Relaxed structures from a DFT study of C on Ga's site at the Ga core of the 90° Shockley partial in GaAs (F-43m)

They can include metastable forms and reference structures, such as a clean host or a free molecule. Learned potentials proposed many of the starting structures, and made any amorphous part.

The defect in the dipole's cell (As288CGa287, charge +2, net moment 1 μB), relaxed in r2SCAN:
576
Lattice="19.6274 -19.6999 0.0151 21.968 19.6999 -0.0305 0 0 16.0337" pbc="T T T"
As 15.68 -13.527 0.009
Ga 18 -12.706 0.01
As 10.983 -10.256 0.021
As 17.968 -10.246 0.011
As 24.88 -10.236 0.001
Ga 20.288 -9.431 0.008
As 20.323 -6.973 0.013
As 27.203 -6.992 0.002
Ga 22.641 -6.152 0.007
Ga 29.508 -6.202 0.02
Ga 8.621 -6.101 0.014
Ga 15.704 -6.139 0.007
As 15.823 -3.68 0.01
As 22.76 -3.693 0.008
As 29.565 -3.745 0.014
As 8.536 -3.619 0.003
Ga 3.817 -2.868 0.002
Ga 18.186 -2.869 0.012
Ga 25.081 -2.866 -0.003
As 3.503 -0.408 0.023
As 18.504 -0.422 0.028
Ga 20.836 0.422 0
As 35.45 2.826 0.001
As 21.135 2.869 0.003
As 14.361 2.975 -0.002
Ga 23.471 3.707 -0.002
Ga 37.76 3.715 -0.017
Ga 16.646 3.751 -0.002
As 30.602 6.102 0.03
As 16.705 6.18 0.007
As 23.583 6.163 0
Ga 19.004 6.99 -0.002
Ga 25.915 6.977 0.002
Ga 32.94 6.953 -0.001
As 19.023 9.434 0.003
As 25.955 9.442 -0.003
Ga 14.429 10.195 0.024
Ga 21.322 10.263 -0.008
Ga 28.283 10.266 0.008
As 21.285 12.719 -0.012
As 28.267 12.741 -0.01
Ga 16.691 13.459 -0.011
Ga 23.588 13.542 -0.016
Ga 18.856 16.796 -0.024
Ga 30.587 3.615 0.084
As 14.406 12.635 0.067
Ga 31.877 -3.018 0.216
Ga 13.94 0.591 0.273
As 32.436 -0.627 0.725
Ga 11.638 0.652 1.12
As 34.733 -0.619 1.738
As 12.211 -3.513 1.825
As 10.971 2.929 1.848
Ga 12.168 -6.023 1.936
Ga 24.316 0.424 1.94
Ga 8.713 6.98 1.915
As 16.989 -16.813 2.006
Ga 19.291 -15.981 2.007
As 19.171 -13.53 2.01
As 26.047 -13.505 1.988
Ga 14.471 -12.74 2.016
Ga 21.473 -12.708 2.006
As 14.465 -10.255 2.012
As 21.438 -10.256 2.009
As 28.315 -10.284 1.974
Ga 30.619 -9.517 1.997
Ga 9.818 -9.396 2.026
Ga 16.801 -9.429 2.018
Ga 23.739 -9.431 2.008
As 30.61 -7.09 2.006
As 16.837 -6.96 2.027
As 23.769 -6.981 2.01
As 9.833 -6.897 2.013
Ga 19.176 -6.151 2.019
Ga 26.074 -6.175 2.003
As 5.034 -3.673 2.012
As 19.299 -3.69 2.028
As 26.165 -3.719 2.002
Ga 35.111 -3.04 2.006
Ga 21.638 -2.86 2.01
Ga 28.47 -2.935 2.015
Ga 14.663 -2.819 1.993
As 28.786 -0.478 1.951
As 21.954 -0.412 1.999
Ga 4.668 0.43 2.026
Ga 39.293 0.435 1.959
As 4.235 2.87 1.992
As 17.703 2.869 2.01
As 24.63 2.87 1.992
Ga 34.158 3.572 2.007
Ga 20.014 3.699 2.009
Ga 27.006 3.666 2
Ga 6.475 3.763 1.962
Ga 13.211 3.829 1.958
As 27.087 6.137 2.001
As 34.103 6.074 1.995
As 13.27 6.24 1.995
As 20.123 6.153 2.004
Ga 29.436 6.94 2.039
Ga 15.577 6.986 2.011
Ga 22.434 6.986 2.003
As 15.583 9.419 2.025
As 22.473 9.444 1.999
As 29.464 9.43 2.012
Ga 17.875 10.241 2.008
Ga 24.789 10.268 1.998
As 17.837 12.687 2.006
As 24.767 12.731 1.99
Ga 20.123 13.524 1.994
Ga 27.085 13.562 1.994
As 20.015 15.978 1.98
Ga 22.295 16.817 1.974
As 21.992 19.276 1.964
Ga 32.894 -6.308 2.114
Ga 7.355 -2.817 2.052
As 7.088 -0.355 2.133
As 15.162 -0.409 2.115
Ga 17.467 0.418 2.063
As 31.709 2.77 2.138
As 32.859 -3.876 2.24
Ga 31.033 0.394 2.453
As 11.587 -0.341 3.546
Ga 11.132 -2.757 3.904
As 38.1 -0.426 3.908
Ga 27.638 0.401 3.907
Ga 35.708 0.416 3.875
Ga 9.881 3.815 3.884
As 9.854 6.236 3.928
As 20.444 -16.824 4.01
Ga 22.726 -15.986 4.011
As 15.677 -13.534 4.017
As 22.62 -13.54 4.009
Ga 18 -12.713 4.014
Ga 24.907 -12.716 4.006
As 10.98 -10.259 4.026
As 17.969 -10.253 4.018
As 24.868 -10.275 4.007
Ga 27.166 -9.488 3.984
Ga 13.298 -9.375 4.003
Ga 20.289 -9.438 4.015
As 27.163 -7.054 4
As 20.324 -6.98 4.019
As 13.314 -6.877 3.98
Ga 29.471 -6.339 4.009
Ga 22.639 -6.156 4.014
Ga 15.675 -6.106 4.029
Ga 8.665 -6.037 4.024
As 29.462 -3.924 4.001
As 36.246 -3.767 4.029
As 22.754 -3.7 4.013
As 15.764 -3.64 4.042
As 8.683 -3.53 4.02
Ga 3.801 -2.886 4.01
Ga 25.071 -2.88 4.004
Ga 18.148 -2.849 4.028
As 3.484 -0.427 3.988
As 25.334 -0.426 3.982
Ga 1.151 0.425 3.979
Ga 20.848 0.42 4.036
As 28.145 2.825 4.027
As 14.264 2.881 3.955
As 21.14 2.869 4.01
As 35.424 2.859 3.993
As 7.601 3.005 3.982
Ga 16.575 3.689 4.007
Ga 23.478 3.7 4
Ga 37.76 3.706 3.976
As 16.677 6.14 4.014
As 23.59 6.161 4.002
Ga 32.939 6.944 4.007
Ga 12.146 7.02 4
Ga 18.981 6.962 4.008
Ga 25.922 6.981 4.002
As 12.134 9.443 4.008
As 19.014 9.414 4.007
As 25.967 9.451 3.999
Ga 14.445 10.196 4.038
Ga 21.313 10.25 4.004
Ga 28.297 10.288 4.008
As 21.279 12.707 3.997
As 28.301 12.773 3.995
Ga 16.696 13.483 4.018
Ga 23.581 13.531 3.992
As 23.47 15.987 3.98
Ga 18.862 16.82 3.977
As 18.487 -0.405 4.102
Ga 13.943 0.428 4.06
Ga 30.569 3.609 4.132
As 30.595 6.097 4.072
As 14.429 12.623 4.078
Ga 31.671 -3.046 4.243
Ga 8.015 0.618 4.219
As 31.152 -0.642 4.772
Ga 10.404 0.639 5.454
As 28.848 -0.629 5.763
As 34.785 -0.48 5.92
Ga 39.274 0.425 5.923
As 10.944 2.974 5.894
Ga 8.708 7.014 5.949
As 16.969 -16.821 6.013
Ga 19.28 -15.993 6.016
As 19.165 -13.538 6.02
As 26.052 -13.506 6.018
Ga 14.504 -12.685 6.02
Ga 21.472 -12.721 6.019
As 21.434 -10.267 6.019
As 28.313 -10.255 5.994
As 14.475 -10.21 6.013
Ga 30.615 -9.48 6.027
Ga 9.814 -9.401 6.031
Ga 16.811 -9.415 6.019
Ga 23.737 -9.449 6.015
As 30.609 -7.053 6.038
As 16.845 -6.955 6.021
As 23.758 -7 6.018
As 9.824 -6.907 6.03
Ga 26.065 -6.215 6.011
Ga 19.181 -6.147 6.021
Ga 12.162 -6.046 6.006
As 26.129 -3.767 6.013
As 5.01 -3.704 6.011
As 19.3 -3.692 6.022
As 12.207 -3.553 5.992
Ga 28.427 -3.034 5.987
Ga 7.325 -2.856 6.01
Ga 21.641 -2.865 6.018
Ga 35.086 -2.944 6.015
As 21.956 -0.417 6.035
Ga 4.515 0.431 6.013
Ga 24.285 0.434 6.007
As 4.243 2.882 5.996
As 17.674 2.862 6.019
As 24.61 2.878 6.012
Ga 13.253 3.736 5.979
Ga 20.001 3.686 6.011
Ga 26.971 3.694 6.003
Ga 34.239 3.692 6.035
Ga 6.501 3.759 6.02
As 20.118 6.144 6.011
As 13.261 6.176 5.996
As 27.073 6.155 6.014
As 34.155 6.156 6.009
Ga 15.563 6.968 6.021
Ga 22.432 6.973 6.006
Ga 29.418 6.966 6.048
As 15.58 9.406 6.04
As 22.47 9.433 6.006
As 29.454 9.445 6.021
Ga 17.876 10.224 6.012
Ga 24.786 10.253 6.004
As 17.848 12.669 6.009
As 24.756 12.715 5.996
Ga 20.126 13.531 6
Ga 27.072 13.537 5.995
As 20.02 15.99 5.985
Ga 22.304 16.827 5.984
As 22.013 19.289 5.958
Ga 32.905 -6.29 6.092
Ga 14.614 -2.774 6.061
As 6.824 -0.424 6.088
Ga 17.258 0.425 6.085
As 31.912 2.824 6.15
As 32.873 -3.857 6.172
As 14.828 -0.318 6.221
Ga 32.556 0.441 6.456
As 10.195 -0.383 7.713
Ga 10.823 -2.78 7.918
As 25.497 -0.426 7.941
Ga 27.894 0.414 7.898
Ga 35.94 0.391 7.875
Ga 9.851 3.814 7.903
As 20.447 -16.825 8.02
Ga 22.735 -15.995 8.022
As 15.68 -13.524 8.023
As 22.632 -13.541 8.022
Ga 18.001 -12.705 8.024
Ga 24.916 -12.693 8.023
As 10.98 -10.25 8.039
As 17.969 -10.245 8.024
As 24.886 -10.249 8.02
Ga 13.303 -9.387 8.026
Ga 20.288 -9.431 8.021
Ga 27.188 -9.446 8.007
As 20.323 -6.973 8.025
As 27.207 -6.999 8.019
As 13.331 -6.897 8.013
Ga 22.642 -6.153 8.021
Ga 29.51 -6.206 8.038
Ga 8.597 -6.122 8.036
Ga 15.69 -6.125 8.026
As 36.237 -3.793 8.002
As 8.515 -3.661 8.041
As 15.801 -3.666 8.025
As 22.761 -3.694 8.02
As 29.566 -3.748 8.031
Ga 3.828 -2.866 8.027
Ga 18.167 -2.863 8.029
Ga 25.083 -2.869 8.011
As 18.459 -0.415 8.045
As 38.24 -0.436 7.955
Ga 1.16 0.422 8.025
Ga 20.806 0.421 8.016
As 35.45 2.827 8.017
As 7.634 2.873 7.991
As 21.126 2.867 8.019
As 28.183 2.853 7.983
As 14.338 2.984 8.023
Ga 16.63 3.744 8.028
Ga 23.463 3.704 8.014
Ga 37.76 3.716 7.999
As 30.602 6.104 8.046
As 9.84 6.232 7.952
As 16.706 6.18 8.026
As 23.577 6.159 8.017
Ga 12.143 6.996 7.993
Ga 19.004 6.989 8.018
Ga 25.909 6.972 8.02
Ga 32.939 6.958 8.016
As 12.138 9.42 8.004
As 19.026 9.436 8.02
As 25.947 9.434 8.015
Ga 14.437 10.211 8.044
Ga 21.324 10.264 8.011
Ga 28.273 10.255 8.027
As 21.289 12.721 8.006
As 28.251 12.723 8.01
Ga 16.696 13.466 8.007
Ga 23.593 13.545 8.002
As 23.49 16.004 7.99
Ga 18.859 16.799 7.992
As 3.538 -0.405 8.084
Ga 7.911 0.402 8.11
Ga 30.587 3.617 8.1
As 14.41 12.648 8.086
Ga 31.878 -3.018 8.233
Ga 13.83 0.614 8.372
As 32.437 -0.627 8.74
Ga 11.569 0.677 9.449
As 34.734 -0.618 9.753
As 12.201 -3.467 9.932
Ga 24.315 0.423 9.949
As 10.958 3.009 9.889
As 16.989 -16.812 10.02
Ga 19.292 -15.98 10.023
As 19.172 -13.529 10.023
As 26.057 -13.529 10.017
Ga 14.47 -12.739 10.029
Ga 21.474 -12.708 10.019
As 14.465 -10.254 10.023
As 21.44 -10.256 10.022
As 28.312 -10.268 10.011
Ga 30.62 -9.513 10.023
Ga 9.819 -9.393 10.047
Ga 16.801 -9.429 10.03
Ga 23.742 -9.432 10.02
As 30.61 -7.086 10.029
As 16.838 -6.96 10.036
As 23.77 -6.981 10.023
As 9.83 -6.894 10.035
Ga 19.177 -6.152 10.03
Ga 26.076 -6.177 10.018
Ga 12.158 -5.993 9.997
As 5.043 -3.661 10.038
As 19.3 -3.691 10.034
As 26.166 -3.721 10.017
Ga 35.112 -3.038 10.023
Ga 21.639 -2.861 10.021
Ga 28.47 -2.936 10.03
Ga 14.665 -2.807 10.023
As 28.788 -0.479 9.966
As 21.953 -0.412 10.003
Ga 39.29 0.435 9.973
As 4.248 2.863 10.016
As 17.703 2.863 10.031
As 24.631 2.869 10.005
Ga 34.158 3.573 10.022
Ga 6.499 3.727 9.973
Ga 20.013 3.697 10.027
Ga 27.007 3.666 10.014
Ga 13.214 3.857 9.983
As 27.087 6.136 10.017
As 34.102 6.075 10.01
As 20.122 6.151 10.024
As 13.276 6.263 10.02
Ga 8.707 7.002 9.969
Ga 15.584 6.996 10.028
Ga 22.434 6.986 10.021
As 15.588 9.427 10.044
As 22.473 9.445 10.018
As 29.465 9.43 10.03
Ga 17.878 10.245 10.025
Ga 24.789 10.271 10.017
As 17.84 12.691 10.023
As 24.77 12.735 10.01
Ga 20.125 13.526 10.011
Ga 27.088 13.571 10.015
As 20.016 15.979 9.996
Ga 22.296 16.817 9.99
As 21.987 19.275 9.979
Ga 32.895 -6.305 10.134
Ga 7.357 -2.768 10.079
Ga 4.728 0.428 10.104
Ga 17.437 0.411 10.097
Ga 29.436 6.94 10.056
As 15.117 -0.399 10.173
As 31.709 2.77 10.153
As 32.859 -3.873 10.258
As 7.165 -0.306 10.312
Ga 31.034 0.394 10.469
As 38.094 -0.428 11.92
Ga 27.639 0.401 11.92
Ga 35.704 0.416 11.89
Ga 9.859 3.815 11.912
As 20.443 -16.82 12.025
Ga 22.726 -15.981 12.022
As 15.677 -13.537 12.028
As 22.616 -13.536 12.024
Ga 17.999 -12.713 12.027
Ga 24.902 -12.713 12.016
As 10.982 -10.263 12.043
As 17.971 -10.254 12.029
As 24.866 -10.272 12.022
Ga 27.161 -9.478 12.014
Ga 13.303 -9.388 12.019
Ga 20.29 -9.438 12.027
As 20.326 -6.98 12.03
As 27.16 -7.046 12.023
As 13.327 -6.893 11.999
Ga 29.47 -6.336 12.03
Ga 22.64 -6.155 12.026
Ga 15.687 -6.116 12.043
Ga 8.669 -6.034 12.046
As 29.461 -3.922 12.019
As 36.245 -3.769 12.047
As 22.756 -3.699 12.024
Ga 3.792 -2.882 12.025
Ga 18.167 -2.856 12.041
Ga 25.072 -2.879 12.017
Ga 11.082 -2.676 12
As 3.458 -0.428 12.006
As 25.335 -0.425 11.993
As 11.489 -0.18 11.966
Ga 1.136 0.428 11.995
Ga 20.867 0.42 12.044
As 28.146 2.825 12.042
As 14.282 2.881 11.962
As 21.15 2.87 12.024
As 35.422 2.858 12.009
As 7.607 2.982 12.023
Ga 16.587 3.691 12.026
Ga 23.485 3.701 12.014
Ga 37.759 3.704 11.989
As 16.677 6.139 12.031
As 9.861 6.232 11.976
As 23.594 6.162 12.018
Ga 32.94 6.941 12.024
Ga 12.148 7.016 12.031
Ga 18.981 6.963 12.028
Ga 25.925 6.983 12.018
As 12.134 9.439 12.033
As 19.012 9.413 12.025
As 25.969 9.454 12.017
Ga 21.311 10.25 12.023
Ga 28.299 10.291 12.025
As 21.277 12.705 12.015
As 28.304 12.776 12.014
Ga 16.694 13.48 12.035
Ga 23.579 13.53 12.01
As 23.464 15.985 11.998
Ga 18.859 16.818 11.993
As 15.786 -3.651 12.05
As 8.67 -3.527 12.051
As 18.515 -0.413 12.105
Ga 30.569 3.608 12.149
As 30.596 6.096 12.089
Ga 14.444 10.192 12.058
As 14.428 12.62 12.097
Ga 13.935 0.443 12.154
Ga 31.67 -3.045 12.261
Ga 8.317 0.69 12.505
As 31.151 -0.641 12.789
C 10.299 0.718 13.409
As 28.846 -0.626 13.78
As 10.858 2.672 13.823
As 34.785 -0.481 13.938
Ga 39.26 0.423 13.938
As 16.965 -16.821 14.028
Ga 19.275 -15.991 14.029
As 19.16 -13.537 14.035
As 26.041 -13.486 14.033
Ga 14.508 -12.697 14.034
Ga 21.465 -12.717 14.033
As 21.43 -10.263 14.035
As 28.312 -10.256 14.018
As 14.483 -10.226 14.024
Ga 30.613 -9.481 14.048
Ga 9.818 -9.404 14.049
Ga 16.816 -9.423 14.034
Ga 23.732 -9.443 14.028
As 16.855 -6.963 14.035
As 23.755 -6.995 14.033
As 9.834 -6.909 14.046
Ga 19.189 -6.152 14.036
Ga 26.06 -6.206 14.03
Ga 12.178 -6.072 14.022
As 26.126 -3.759 14.031
As 5.001 -3.703 14.025
As 19.313 -3.697 14.037
As 12.255 -3.579 13.977
Ga 28.426 -3.031 14.005
Ga 21.65 -2.865 14.033
Ga 35.085 -2.946 14.033
Ga 7.306 -2.84 14.023
As 21.97 -0.417 14.047
Ga 4.509 0.444 14.004
Ga 24.294 0.436 14.021
As 4.236 2.894 14.009
As 17.696 2.864 14.031
As 24.615 2.88 14.029
Ga 13.203 3.603 13.989
Ga 20.017 3.69 14.026
Ga 26.973 3.695 14.02
Ga 6.487 3.785 14.02
As 13.215 6.081 14.012
As 20.124 6.147 14.028
As 27.076 6.157 14.031
As 34.156 6.152 14.026
Ga 15.527 6.916 14.037
Ga 8.705 7.012 13.978
Ga 22.437 6.976 14.023
As 22.472 9.434 14.023
As 29.458 9.447 14.038
Ga 17.859 10.203 14.029
Ga 24.788 10.255 14.021
As 17.838 12.653 14.026
As 24.758 12.716 14.014
Ga 20.117 13.521 14.017
Ga 27.073 13.54 14.012
As 20.011 15.982 14.002
Ga 22.293 16.823 13.999
As 21.992 19.285 13.967
As 30.607 -7.054 14.057
Ga 32.903 -6.292 14.11
Ga 14.661 -2.789 14.072
As 6.806 -0.415 14.063
Ga 17.333 0.423 14.096
Ga 34.238 3.689 14.052
Ga 29.42 6.967 14.066
As 15.56 9.368 14.056
As 32.872 -3.858 14.19
As 14.937 -0.34 14.225
As 31.911 2.822 14.167
Ga 32.556 0.44 14.474
As 10.183 -0.242 15.293
Ga 10.844 -2.731 15.805
Ga 27.893 0.415 15.917
Ga 35.938 0.39 15.894
Ga 9.846 3.695 15.885
As 9.849 6.146 15.937
As 20.439 -16.824 16.034
Ga 22.724 -15.988 16.033
As 22.622 -13.535 16.036
Ga 24.9 -12.676 16.032
Ga 13.313 -9.413 16.035
Ga 27.184 -9.438 16.022
As 13.353 -6.933 16.014
As 36.234 -3.799 16.019
As 25.496 -0.423 15.962
As 38.238 -0.437 15.975
Ga 1.138 0.421 16.028
Ga 7.91 0.454 16.018
As 7.584 2.899 16.005
As 28.183 2.854 16.001
Ga 12.133 6.964 16.002
As 12.132 9.394 16.016
As 23.482 16 16.005
